Relaxed structures from a DFT study of the reaction SiHCl3(g) → SiHCl2* + Cl* (dissociative adsorption; the two halves go to the two atoms of one dimer) at whichever two nearby dimer atoms give the lowest path (bare Si and bare Si) on clean Si(001)-2×1, strained by +1.5% in its plane

They can include metastable forms and reference structures, such as a clean host or a free molecule. Learned potentials proposed many of the starting structures, and made any amorphous part.

A slab (Cl3H33Si113), relaxed in r2SCAN+rVV10 with the first 64 atoms held:
149
Lattice="15.6054 0 0 0 15.6054 0 0 0 27.5" pbc="T T F"
H 1.951 0.807 6
H 5.852 0.807 6
H 9.753 0.807 6
H 13.655 0.807 6
H 1.951 3.094 6
H 5.852 3.094 6
H 9.753 3.094 6
H 13.655 3.094 6
H 1.951 4.708 6
H 5.852 4.708 6
H 9.753 4.708 6
H 13.655 4.708 6
H 1.951 6.996 6
H 5.852 6.996 6
H 9.753 6.996 6
H 13.655 6.996 6
H 1.951 8.61 6
H 5.852 8.61 6
H 9.753 8.61 6
H 13.655 8.61 6
H 1.951 10.897 6
H 5.852 10.897 6
H 9.753 10.897 6
H 13.655 10.897 6
H 1.951 12.511 6
H 5.852 12.511 6
H 9.753 12.511 6
H 13.655 12.511 6
H 1.951 14.798 6
H 5.852 14.798 6
H 9.753 14.798 6
H 13.655 14.798 6
Si 1.951 1.951 6.955
Si 5.852 1.951 6.955
Si 9.753 1.951 6.955
Si 13.655 1.951 6.955
Si 1.951 5.852 6.955
Si 5.852 5.852 6.955
Si 9.753 5.852 6.955
Si 13.655 5.852 6.955
Si 1.951 9.753 6.955
Si 5.852 9.753 6.955
Si 9.753 9.753 6.955
Si 13.655 9.753 6.955
Si 1.951 13.655 6.955
Si 5.852 13.655 6.955
Si 9.753 13.655 6.955
Si 13.655 13.655 6.955
Si 0 1.951 8.3
Si 3.901 1.951 8.3
Si 7.803 1.951 8.3
Si 11.704 1.951 8.3
Si 0 5.852 8.3
Si 3.901 5.852 8.3
Si 7.803 5.852 8.3
Si 11.704 5.852 8.3
Si 0 9.753 8.3
Si 3.901 9.753 8.3
Si 7.803 9.753 8.3
Si 11.704 9.753 8.3
Si 0 13.655 8.3
Si 3.901 13.655 8.3
Si 7.803 13.655 8.3
Si 11.704 13.655 8.3
Si 3.968 0 9.639
Si 7.787 0 9.64
Si 11.759 0 9.634
Si 15.587 0 9.649
Si 7.755 3.9 9.636
Si 11.711 3.9 9.641
Si 15.54 3.904 9.645
Si 3.97 7.803 9.636
Si 7.798 7.803 9.644
Si 11.758 7.803 9.636
Si 15.577 7.803 9.643
Si 7.755 11.705 9.637
Si 11.711 11.705 9.642
Si 15.541 11.701 9.645
Si 3.923 3.905 9.651
Si 3.923 11.701 9.65
Si 1.989 0.001 10.881
Si 9.78 0 10.876
Si 1.916 3.903 10.893
Si 9.726 3.91 10.895
Si 1.98 7.804 10.863
Si 9.79 7.803 10.893
Si 1.918 11.705 10.892
Si 9.726 11.693 10.896
Si 5.881 0 11.089
Si 13.671 0 11.083
Si 5.841 3.894 11.079
Si 13.617 3.898 11.082
Si 5.884 7.803 11.082
Si 13.669 7.802 11.085
Si 5.841 11.709 11.081
Si 13.617 11.706 11.082
Si 9.752 1.946 12.181
Si 1.952 1.951 12.203
Si 1.949 5.876 12.193
Si 9.747 5.854 12.2
Si 1.949 9.734 12.19
Si 9.747 9.75 12.202
Si 1.951 13.657 12.201
Si 9.753 13.659 12.181
Si 5.869 1.95 12.486
Si 13.627 1.948 12.48
Si 5.918 5.843 12.466
Si 13.607 5.848 12.475
Si 5.917 9.76 12.468
Si 13.608 9.756 12.475
Si 5.87 13.655 12.487
Si 13.626 13.657 12.48
Si 3.802 1.84 13.722
Si 11.568 1.853 13.715
Si 0.092 2.037 13.701
Si 7.929 2.054 13.718
Si 0.066 5.737 13.695
Si 7.96 5.813 13.718
Si 3.844 5.86 13.658
Si 11.569 5.973 13.742
Si 11.571 9.631 13.743
Si 3.842 9.743 13.661
Si 7.959 9.789 13.721
Si 0.07 9.862 13.69
Si 7.93 13.549 13.719
Si 0.092 13.569 13.698
Si 3.802 13.768 13.719
Si 11.567 13.751 13.715
Si 0.989 0.001 14.436
Si 8.802 -0.001 14.446
Si 10.695 3.918 14.429
Si 2.89 11.74 14.446
Si 10.696 11.686 14.43
Si 2.89 3.867 14.453
Si 0.79 7.799 14.484
Si 3.16 7.799 14.826
Si 8.584 7.8 14.866
Si 3.221 0 15.134
Si 11.031 0 15.126
Si 0.649 3.892 15.105
Si 8.473 3.923 15.091
Si 0.652 11.71 15.095
Si 8.473 11.68 15.093
Si 11.012 7.802 15.18
Cl 7.644 7.793 16.741
Si 3.434 7.8 17.14
H 4.787 8.013 17.686
Cl 2.744 5.988 17.819
Cl 2.221 9.303 17.847

A slab (Cl3H33Si113), relaxed in r2SCAN+rVV10 with the first 64 atoms held:
149
Lattice="15.6054 0 0 0 15.6054 0 0 0 27.5" pbc="T T F"
H 1.951 0.807 6
H 5.852 0.807 6
H 9.753 0.807 6
H 13.655 0.807 6
H 1.951 3.094 6
H 5.852 3.094 6
H 9.753 3.094 6
H 13.655 3.094 6
H 1.951 4.708 6
H 5.852 4.708 6
H 9.753 4.708 6
H 13.655 4.708 6
H 1.951 6.996 6
H 5.852 6.996 6
H 9.753 6.996 6
H 13.655 6.996 6
H 1.951 8.61 6
H 5.852 8.61 6
H 9.753 8.61 6
H 13.655 8.61 6
H 1.951 10.897 6
H 5.852 10.897 6
H 9.753 10.897 6
H 13.655 10.897 6
H 1.951 12.511 6
H 5.852 12.511 6
H 9.753 12.511 6
H 13.655 12.511 6
H 1.951 14.798 6
H 5.852 14.798 6
H 9.753 14.798 6
H 13.655 14.798 6
Si 1.951 1.951 6.955
Si 5.852 1.951 6.955
Si 9.753 1.951 6.955
Si 13.655 1.951 6.955
Si 1.951 5.852 6.955
Si 5.852 5.852 6.955
Si 9.753 5.852 6.955
Si 13.655 5.852 6.955
Si 1.951 9.753 6.955
Si 5.852 9.753 6.955
Si 9.753 9.753 6.955
Si 13.655 9.753 6.955
Si 1.951 13.655 6.955
Si 5.852 13.655 6.955
Si 9.753 13.655 6.955
Si 13.655 13.655 6.955
Si 0 1.951 8.3
Si 3.901 1.951 8.3
Si 7.803 1.951 8.3
Si 11.704 1.951 8.3
Si 0 5.852 8.3
Si 3.901 5.852 8.3
Si 7.803 5.852 8.3
Si 11.704 5.852 8.3
Si 0 9.753 8.3
Si 3.901 9.753 8.3
Si 7.803 9.753 8.3
Si 11.704 9.753 8.3
Si 0 13.655 8.3
Si 3.901 13.655 8.3
Si 7.803 13.655 8.3
Si 11.704 13.655 8.3
Si 3.963 0 9.639
Si 7.785 0 9.645
Si 11.764 0 9.636
Si 15.591 0 9.646
Si 3.919 3.9 9.644
Si 7.75 3.901 9.641
Si 11.719 3.9 9.644
Si 15.558 3.9 9.644
Si 3.95 7.803 9.642
Si 7.779 7.803 9.64
Si 11.758 7.803 9.635
Si 15.583 7.803 9.64
Si 3.918 11.706 9.644
Si 7.749 11.704 9.641
Si 11.718 11.705 9.644
Si 15.557 11.705 9.643
Si 1.985 0.002 10.884
Si 9.785 0 10.877
Si 1.931 3.9 10.901
Si 9.728 3.904 10.895
Si 1.966 7.803 10.888
Si 9.776 7.803 10.874
Si 1.93 11.705 10.901
Si 9.727 11.7 10.895
Si 5.876 0.001 11.092
Si 13.676 0 11.084
Si 5.83 3.893 11.079
Si 13.632 3.889 11.076
Si 5.867 7.803 11.083
Si 13.672 7.803 11.078
Si 5.83 11.712 11.079
Si 13.632 11.716 11.076
Si 1.956 1.946 12.2
Si 9.751 1.944 12.193
Si 1.927 5.86 12.194
Si 9.723 5.865 12.188
Si 1.926 9.747 12.196
Si 9.722 9.74 12.191
Si 1.956 13.662 12.196
Si 9.751 13.66 12.192
Si 13.645 1.945 12.484
Si 5.848 1.95 12.49
Si 5.867 5.841 12.466
Si 13.669 5.841 12.457
Si 5.867 9.764 12.467
Si 13.669 9.764 12.458
Si 5.848 13.656 12.49
Si 13.645 13.66 12.484
Si 3.786 1.841 13.732
Si 11.582 1.834 13.723
Si 0.106 2.036 13.707
Si 7.914 2.047 13.719
Si 0.108 5.772 13.7
Si 7.922 5.787 13.707
Si 3.797 5.872 13.672
Si 11.607 5.881 13.67
Si 3.796 9.736 13.673
Si 11.608 9.724 13.672
Si 0.109 9.83 13.702
Si 7.921 9.816 13.71
Si 0.108 13.571 13.705
Si 7.914 13.558 13.717
Si 3.786 13.769 13.729
Si 11.581 13.771 13.722
Si 1 0.001 14.438
Si 2.871 3.868 14.448
Si 10.666 3.872 14.433
Si 2.868 11.742 14.44
Si 10.666 11.732 14.434
Si 8.8 0 14.45
Si 0.703 7.8 14.718
Si 3.081 7.803 14.848
Si 8.482 7.8 14.834
Si 10.887 7.802 14.817
Si 3.226 0.001 15.145
Si 0.644 3.9 15.086
Si 8.45 3.916 15.102
Si 0.646 11.707 15.083
Si 8.45 11.689 15.102
Si 11.03 0 15.151
Cl 7.821 7.792 16.807
Si 3.591 7.812 17.12
H 5.004 7.973 17.508
Cl 2.931 6.028 17.902
Cl 2.549 9.371 17.964

A slab (Cl3H33Si113), relaxed in r2SCAN+rVV10 with the first 64 atoms held:
149
Lattice="15.6054 0 0 0 15.6054 0 0 0 27.5" pbc="T T F"
H 1.951 0.807 6
H 5.852 0.807 6
H 9.753 0.807 6
H 13.655 0.807 6
H 1.951 3.094 6
H 5.852 3.094 6
H 9.753 3.094 6
H 13.655 3.094 6
H 1.951 4.708 6
H 5.852 4.708 6
H 9.753 4.708 6
H 13.655 4.708 6
H 1.951 6.996 6
H 5.852 6.996 6
H 9.753 6.996 6
H 13.655 6.996 6
H 1.951 8.61 6
H 5.852 8.61 6
H 9.753 8.61 6
H 13.655 8.61 6
H 1.951 10.897 6
H 5.852 10.897 6
H 9.753 10.897 6
H 13.655 10.897 6
H 1.951 12.511 6
H 5.852 12.511 6
H 9.753 12.511 6
H 13.655 12.511 6
H 1.951 14.798 6
H 5.852 14.798 6
H 9.753 14.798 6
H 13.655 14.798 6
Si 1.951 1.951 6.955
Si 5.852 1.951 6.955
Si 9.753 1.951 6.955
Si 13.655 1.951 6.955
Si 1.951 5.852 6.955
Si 5.852 5.852 6.955
Si 9.753 5.852 6.955
Si 13.655 5.852 6.955
Si 1.951 9.753 6.955
Si 5.852 9.753 6.955
Si 9.753 9.753 6.955
Si 13.655 9.753 6.955
Si 1.951 13.655 6.955
Si 5.852 13.655 6.955
Si 9.753 13.655 6.955
Si 13.655 13.655 6.955
Si 0 1.951 8.3
Si 3.901 1.951 8.3
Si 7.803 1.951 8.3
Si 11.704 1.951 8.3
Si 0 5.852 8.3
Si 3.901 5.852 8.3
Si 7.803 5.852 8.3
Si 11.704 5.852 8.3
Si 0 9.753 8.3
Si 3.901 9.753 8.3
Si 7.803 9.753 8.3
Si 11.704 9.753 8.3
Si 0 13.655 8.3
Si 3.901 13.655 8.3
Si 7.803 13.655 8.3
Si 11.704 13.655 8.3
Si 3.967 0 9.639
Si 7.788 0 9.645
Si 11.767 0 9.64
Si 15.592 0 9.644
Si 3.915 3.901 9.644
Si 7.739 3.902 9.64
Si 11.718 3.901 9.645
Si 15.539 3.902 9.64
Si 3.966 7.803 9.638
Si 7.788 7.803 9.644
Si 11.77 7.803 9.636
Si 15.59 7.801 9.643
Si 3.916 11.704 9.645
Si 7.739 11.704 9.641
Si 11.719 11.704 9.645
Si 15.54 11.704 9.64
Si 9.787 0.001 10.882
Si 1.915 3.901 10.879
Si 9.719 3.902 10.881
Si 1.985 7.799 10.877
Si 9.79 7.803 10.875
Si 1.915 11.702 10.88
Si 9.72 11.703 10.882
Si 1.987 15.604 10.88
Si 5.881 0 11.091
Si 13.684 0.002 11.089
Si 5.823 3.902 11.089
Si 13.624 3.903 11.092
Si 5.88 7.805 11.088
Si 13.683 7.801 11.088
Si 5.823 11.704 11.09
Si 13.626 11.703 11.091
Si 1.952 1.95 12.186
Si 9.751 1.952 12.191
Si 1.951 5.851 12.188
Si 9.758 5.854 12.183
Si 1.949 9.749 12.184
Si 9.757 9.752 12.186
Si 1.954 13.653 12.188
Si 9.756 13.654 12.189
Si 5.853 1.952 12.488
Si 13.654 1.952 12.488
Si 5.852 5.855 12.485
Si 13.648 5.854 12.491
Si 13.652 9.749 12.486
Si 5.85 9.754 12.489
Si 5.853 13.653 12.49
Si 13.66 13.657 12.486
Si 3.785 1.849 13.714
Si 11.586 1.858 13.717
Si 0.119 2.054 13.714
Si 7.918 2.063 13.721
Si 0.114 5.748 13.714
Si 7.927 5.758 13.698
Si 3.786 5.956 13.718
Si 11.58 5.969 13.724
Si 3.78 9.648 13.711
Si 11.587 9.634 13.718
Si 0.115 9.853 13.712
Si 7.924 9.854 13.705
Si 0.121 13.55 13.716
Si 7.922 13.554 13.718
Si 3.786 13.755 13.72
Si 11.594 13.761 13.711
Si 1.001 0 14.441
Si 8.796 0.007 14.443
Si 2.904 3.903 14.44
Si 10.702 3.914 14.44
Si 0.996 7.801 14.437
Si 2.901 11.701 14.439
Si 10.728 11.698 14.423
Si 8.788 7.807 14.471
Si 3.229 0.003 15.132
Si 11.024 0.003 15.12
Si 0.675 3.901 15.131
Si 8.472 3.919 15.132
Si 3.225 7.804 15.133
Si 0.673 11.7 15.132
Si 8.507 11.699 15.113
Si 11.039 7.805 15.176
Cl 7.022 7.619 16.977
Cl 5.408 10.537 16.975
Si 6.731 9.38 17.994
H 8.017 10.068 18.121
Cl 5.963 8.928 19.812

A slab (Cl3H33Si113), relaxed in r2SCAN+rVV10 with the first 64 atoms held:
149
Lattice="15.6054 0 0 0 15.6054 0 0 0 27.5" pbc="T T F"
H 1.951 0.807 6
H 5.852 0.807 6
H 9.753 0.807 6
H 13.655 0.807 6
H 1.951 3.094 6
H 5.852 3.094 6
H 9.753 3.094 6
H 13.655 3.094 6
H 1.951 4.708 6
H 5.852 4.708 6
H 9.753 4.708 6
H 13.655 4.708 6
H 1.951 6.996 6
H 5.852 6.996 6
H 9.753 6.996 6
H 13.655 6.996 6
H 1.951 8.61 6
H 5.852 8.61 6
H 9.753 8.61 6
H 13.655 8.61 6
H 1.951 10.897 6
H 5.852 10.897 6
H 9.753 10.897 6
H 13.655 10.897 6
H 1.951 12.511 6
H 5.852 12.511 6
H 9.753 12.511 6
H 13.655 12.511 6
H 1.951 14.798 6
H 5.852 14.798 6
H 9.753 14.798 6
H 13.655 14.798 6
Si 1.951 1.951 6.955
Si 5.852 1.951 6.955
Si 9.753 1.951 6.955
Si 13.655 1.951 6.955
Si 1.951 5.852 6.955
Si 5.852 5.852 6.955
Si 9.753 5.852 6.955
Si 13.655 5.852 6.955
Si 1.951 9.753 6.955
Si 5.852 9.753 6.955
Si 9.753 9.753 6.955
Si 13.655 9.753 6.955
Si 1.951 13.655 6.955
Si 5.852 13.655 6.955
Si 9.753 13.655 6.955
Si 13.655 13.655 6.955
Si 0 1.951 8.3
Si 3.901 1.951 8.3
Si 7.803 1.951 8.3
Si 11.704 1.951 8.3
Si 0 5.852 8.3
Si 3.901 5.852 8.3
Si 7.803 5.852 8.3
Si 11.704 5.852 8.3
Si 0 9.753 8.3
Si 3.901 9.753 8.3
Si 7.803 9.753 8.3
Si 11.704 9.753 8.3
Si 0 13.655 8.3
Si 3.901 13.655 8.3
Si 7.803 13.655 8.3
Si 11.704 13.655 8.3
Si 3.966 0 9.64
Si 7.787 0.001 9.642
Si 11.768 0 9.639
Si 15.59 0 9.645
Si 3.915 3.901 9.644
Si 7.738 3.901 9.639
Si 11.719 3.901 9.644
Si 15.541 3.901 9.64
Si 3.967 7.803 9.639
Si 7.79 7.803 9.645
Si 11.768 7.803 9.64
Si 15.59 7.803 9.645
Si 3.917 11.705 9.643
Si 7.739 11.703 9.637
Si 11.719 11.704 9.644
Si 15.541 11.704 9.639
Si 1.985 0 10.881
Si 9.785 0.002 10.877
Si 1.915 3.904 10.88
Si 9.719 3.9 10.879
Si 1.986 7.805 10.879
Si 9.788 7.805 10.883
Si 1.917 11.706 10.877
Si 9.718 11.703 10.877
Si 5.881 0 11.089
Si 13.683 -0.001 11.09
Si 5.823 3.9 11.088
Si 13.626 3.901 11.091
Si 5.882 7.803 11.089
Si 13.682 7.803 11.092
Si 5.825 11.704 11.087
Si 13.627 11.702 11.09
Si 1.951 1.952 12.188
Si 9.753 1.951 12.188
Si 1.95 5.855 12.189
Si 9.751 5.851 12.185
Si 1.953 9.758 12.185
Si 9.754 9.756 12.192
Si 1.95 13.654 12.189
Si 9.748 13.657 12.178
Si 5.853 1.95 12.487
Si 13.654 1.949 12.489
Si 5.85 5.85 12.486
Si 13.653 5.852 12.49
Si 5.857 9.755 12.485
Si 13.655 9.753 12.492
Si 5.858 13.654 12.486
Si 13.653 13.652 12.487
Si 11.586 1.841 13.718
Si 3.785 1.85 13.714
Si 7.92 2.048 13.717
Si 0.117 2.054 13.715
Si 7.917 5.744 13.71
Si 0.116 5.753 13.719
Si 11.583 5.948 13.715
Si 3.784 5.958 13.716
Si 3.79 9.648 13.71
Si 11.587 9.65 13.72
Si 0.121 9.855 13.712
Si 7.92 9.865 13.718
Si 7.925 13.544 13.717
Si 0.115 13.553 13.718
Si 11.577 13.75 13.696
Si 3.79 13.759 13.711
Si 0.999 0.001 14.442
Si 2.905 3.904 14.442
Si 10.704 3.894 14.443
Si 1.002 7.806 14.446
Si 8.788 7.803 14.429
Si 2.919 11.703 14.434
Si 8.803 15.599 14.44
Si 10.709 11.699 14.456
Si 3.229 0 15.127
Si 0.676 3.902 15.129
Si 8.475 3.899 15.128
Si 3.235 7.806 15.136
Si 11.007 7.798 15.117
Si 0.69 11.703 15.12
Si 11.033 15.592 15.126
Si 8.469 11.704 15.155
Cl 12.82 12.273 16.94
Cl 13.986 9.15 17.018
Si 13.821 10.887 18.065
H 15.148 11.407 18.401
Cl 12.752 10.537 19.751

A slab (Cl3H33Si113), relaxed in r2SCAN+rVV10 with the first 64 atoms held:
149
Lattice="15.6054 0 0 0 15.6054 0 0 0 27.5" pbc="T T F"
H 1.951 0.807 6
H 5.852 0.807 6
H 9.753 0.807 6
H 13.655 0.807 6
H 1.951 3.094 6
H 5.852 3.094 6
H 9.753 3.094 6
H 13.655 3.094 6
H 1.951 4.708 6
H 5.852 4.708 6
H 9.753 4.708 6
H 13.655 4.708 6
H 1.951 6.996 6
H 5.852 6.996 6
H 9.753 6.996 6
H 13.655 6.996 6
H 1.951 8.61 6
H 5.852 8.61 6
H 9.753 8.61 6
H 13.655 8.61 6
H 1.951 10.897 6
H 5.852 10.897 6
H 9.753 10.897 6
H 13.655 10.897 6
H 1.951 12.511 6
H 5.852 12.511 6
H 9.753 12.511 6
H 13.655 12.511 6
H 1.951 14.798 6
H 5.852 14.798 6
H 9.753 14.798 6
H 13.655 14.798 6
Si 1.951 1.951 6.955
Si 5.852 1.951 6.955
Si 9.753 1.951 6.955
Si 13.655 1.951 6.955
Si 1.951 5.852 6.955
Si 5.852 5.852 6.955
Si 9.753 5.852 6.955
Si 13.655 5.852 6.955
Si 1.951 9.753 6.955
Si 5.852 9.753 6.955
Si 9.753 9.753 6.955
Si 13.655 9.753 6.955
Si 1.951 13.655 6.955
Si 5.852 13.655 6.955
Si 9.753 13.655 6.955
Si 13.655 13.655 6.955
Si 0 1.951 8.3
Si 3.901 1.951 8.3
Si 7.803 1.951 8.3
Si 11.704 1.951 8.3
Si 0 5.852 8.3
Si 3.901 5.852 8.3
Si 7.803 5.852 8.3
Si 11.704 5.852 8.3
Si 0 9.753 8.3
Si 3.901 9.753 8.3
Si 7.803 9.753 8.3
Si 11.704 9.753 8.3
Si 0 13.655 8.3
Si 3.901 13.655 8.3
Si 7.803 13.655 8.3
Si 11.704 13.655 8.3
Si 3.934 0.003 9.643
Si 7.785 0.005 9.643
Si 11.755 0 9.645
Si 15.57 -0.001 9.647
Si 3.924 3.906 9.642
Si 7.751 3.905 9.64
Si 11.725 3.9 9.646
Si 15.56 3.899 9.638
Si 3.954 7.8 9.635
Si 7.768 7.8 9.634
Si 11.754 7.804 9.636
Si 15.589 7.804 9.646
Si 3.923 11.7 9.64
Si 7.77 11.699 9.646
Si 11.737 11.704 9.646
Si 15.559 11.705 9.642
Si 1.952 0.001 10.898
Si 9.772 0.012 10.895
Si 1.936 3.915 10.89
Si 9.728 3.909 10.89
Si 1.984 7.8 10.885
Si 9.759 7.796 10.862
Si 1.938 11.691 10.89
Si 9.753 11.694 10.904
Si 5.861 0.014 11.069
Si 5.834 3.918 11.082
Si 13.644 3.889 11.078
Si 5.862 7.791 11.081
Si 13.671 7.809 11.08
Si 5.842 11.689 11.071
Si 13.648 11.712 11.091
Si 13.663 15.6 11.104
Si 1.899 1.961 12.192
Si 9.753 1.964 12.21
Si 1.952 5.859 12.2
Si 9.719 5.863 12.17
Si 1.952 9.744 12.195
Si 9.778 9.727 12.183
Si 1.9 13.646 12.194
Si 9.805 13.659 12.198
Si 13.674 5.846 12.45
Si 5.851 13.655 12.435
Si 5.873 1.964 12.467
Si 13.665 1.954 12.495
Si 5.851 5.854 12.503
Si 5.828 9.742 12.474
Si 13.655 9.756 12.477
Si 13.651 13.651 12.512
Si 11.599 5.878 13.633
Si 11.601 1.865 13.728
Si 0.121 1.978 13.734
Si 3.801 1.985 13.674
Si 7.917 2.088 13.74
Si 0.108 5.76 13.712
Si 7.935 5.783 13.71
Si 3.784 5.981 13.74
Si 3.779 9.618 13.737
Si 7.907 9.694 13.672
Si 0.109 9.836 13.704
Si 11.586 9.796 13.694
Si 0.118 13.628 13.73
Si 3.801 13.637 13.675
Si 7.902 13.669 13.676
Si 11.58 13.666 13.742
Si 2.776 0.009 14.387
Si 8.863 0.064 14.429
Si 2.817 3.973 14.424
Si 0.991 7.798 14.444
Si 2.832 11.638 14.415
Si 8.897 11.683 14.412
Si 10.672 3.891 14.463
Si 10.968 7.808 14.833
Si 8.561 7.756 14.863
Si 0.583 -0.001 14.977
Si 11.093 11.707 15.028
Si 0.61 3.891 15.095
Si 8.443 3.938 15.143
Si 0.631 11.709 15.071
Si 11.069 15.587 15.072
Si 3.221 7.8 15.175
Cl 7.888 7.802 16.832
Cl 13.887 8.02 16.831
Si 11.868 7.591 16.97
Cl 11.658 5.638 17.591
H 11.323 8.45 18.04

A slab (Cl3H33Si113), relaxed in r2SCAN+rVV10 with the first 64 atoms held:
149
Lattice="15.6054 0 0 0 15.6054 0 0 0 27.5" pbc="T T F"
H 1.951 0.807 6
H 5.852 0.807 6
H 9.753 0.807 6
H 13.655 0.807 6
H 1.951 3.094 6
H 5.852 3.094 6
H 9.753 3.094 6
H 13.655 3.094 6
H 1.951 4.708 6
H 5.852 4.708 6
H 9.753 4.708 6
H 13.655 4.708 6
H 1.951 6.996 6
H 5.852 6.996 6
H 9.753 6.996 6
H 13.655 6.996 6
H 1.951 8.61 6
H 5.852 8.61 6
H 9.753 8.61 6
H 13.655 8.61 6
H 1.951 10.897 6
H 5.852 10.897 6
H 9.753 10.897 6
H 13.655 10.897 6
H 1.951 12.511 6
H 5.852 12.511 6
H 9.753 12.511 6
H 13.655 12.511 6
H 1.951 14.798 6
H 5.852 14.798 6
H 9.753 14.798 6
H 13.655 14.798 6
Si 1.951 1.951 6.955
Si 5.852 1.951 6.955
Si 9.753 1.951 6.955
Si 13.655 1.951 6.955
Si 1.951 5.852 6.955
Si 5.852 5.852 6.955
Si 9.753 5.852 6.955
Si 13.655 5.852 6.955
Si 1.951 9.753 6.955
Si 5.852 9.753 6.955
Si 9.753 9.753 6.955
Si 13.655 9.753 6.955
Si 1.951 13.655 6.955
Si 5.852 13.655 6.955
Si 9.753 13.655 6.955
Si 13.655 13.655 6.955
Si 0 1.951 8.3
Si 3.901 1.951 8.3
Si 7.803 1.951 8.3
Si 11.704 1.951 8.3
Si 0 5.852 8.3
Si 3.901 5.852 8.3
Si 7.803 5.852 8.3
Si 11.704 5.852 8.3
Si 0 9.753 8.3
Si 3.901 9.753 8.3
Si 7.803 9.753 8.3
Si 11.704 9.753 8.3
Si 0 13.655 8.3
Si 3.901 13.655 8.3
Si 7.803 13.655 8.3
Si 11.704 13.655 8.3
Si 11.758 0.002 9.635
Si 15.587 0.003 9.644
Si 3.921 3.898 9.642
Si 7.754 3.9 9.637
Si 11.728 3.901 9.65
Si 15.557 3.901 9.642
Si 3.934 7.806 9.649
Si 7.764 7.804 9.637
Si 11.753 7.802 9.631
Si 15.573 7.801 9.635
Si 3.937 11.706 9.637
Si 7.754 11.705 9.64
Si 11.728 11.703 9.648
Si 15.574 11.703 9.647
Si 3.954 15.604 9.645
Si 7.78 -0.001 9.65
Si 1.972 0.003 10.893
Si 9.783 0 10.883
Si 1.932 3.9 10.892
Si 9.731 3.903 10.89
Si 1.942 7.805 10.895
Si 9.764 7.802 10.857
Si 1.959 11.701 10.893
Si 9.732 11.702 10.892
Si 13.671 0.009 11.077
Si 5.836 3.893 11.074
Si 13.643 3.902 11.092
Si 5.854 7.811 11.089
Si 13.664 7.794 11.074
Si 5.843 11.712 11.084
Si 13.65 11.703 11.082
Si 5.869 15.598 11.101
Si 9.754 1.949 12.197
Si 1.95 1.952 12.209
Si 1.898 5.852 12.192
Si 9.725 5.866 12.168
Si 9.722 9.739 12.168
Si 1.949 9.753 12.214
Si 2.002 13.654 12.189
Si 9.752 13.658 12.199
Si 13.651 1.948 12.491
Si 5.854 1.954 12.486
Si 5.877 5.843 12.458
Si 13.688 5.854 12.487
Si 13.67 9.746 12.466
Si 5.858 9.767 12.484
Si 5.835 13.648 12.507
Si 13.631 13.663 12.464
Si 11.592 5.886 13.646
Si 11.588 9.715 13.647
Si 3.797 1.847 13.729
Si 11.586 1.841 13.728
Si 7.917 2.046 13.721
Si 0.104 2.059 13.731
Si 3.809 5.846 13.663
Si 7.935 5.79 13.699
Si 0.135 5.852 13.747
Si 0.103 9.643 13.736
Si 7.931 9.814 13.699
Si 3.802 9.865 13.725
Si 7.911 13.555 13.721
Si 0.096 13.66 13.667
Si 3.766 13.652 13.741
Si 11.584 13.77 13.729
Si 1.066 0.043 14.428
Si 2.833 3.862 14.428
Si 10.671 3.88 14.438
Si 2.85 7.843 14.415
Si 1.052 11.665 14.43
Si 10.678 11.726 14.438
Si 8.799 15.602 14.454
Si 8.482 7.803 14.84
Si 10.903 7.8 14.856
Si 11.03 0.003 15.148
Si 0.623 3.934 15.093
Si 8.455 3.919 15.097
Si 0.646 7.768 15.082
Si 3.262 11.736 15.08
Si 8.463 11.684 15.093
Si 3.275 15.574 15.081
Cl 7.783 7.801 16.801
Si 11.948 7.804 16.954
Cl 13.172 6.15 17.066
Cl 13.12 9.496 17.087
H 11.076 7.787 18.145
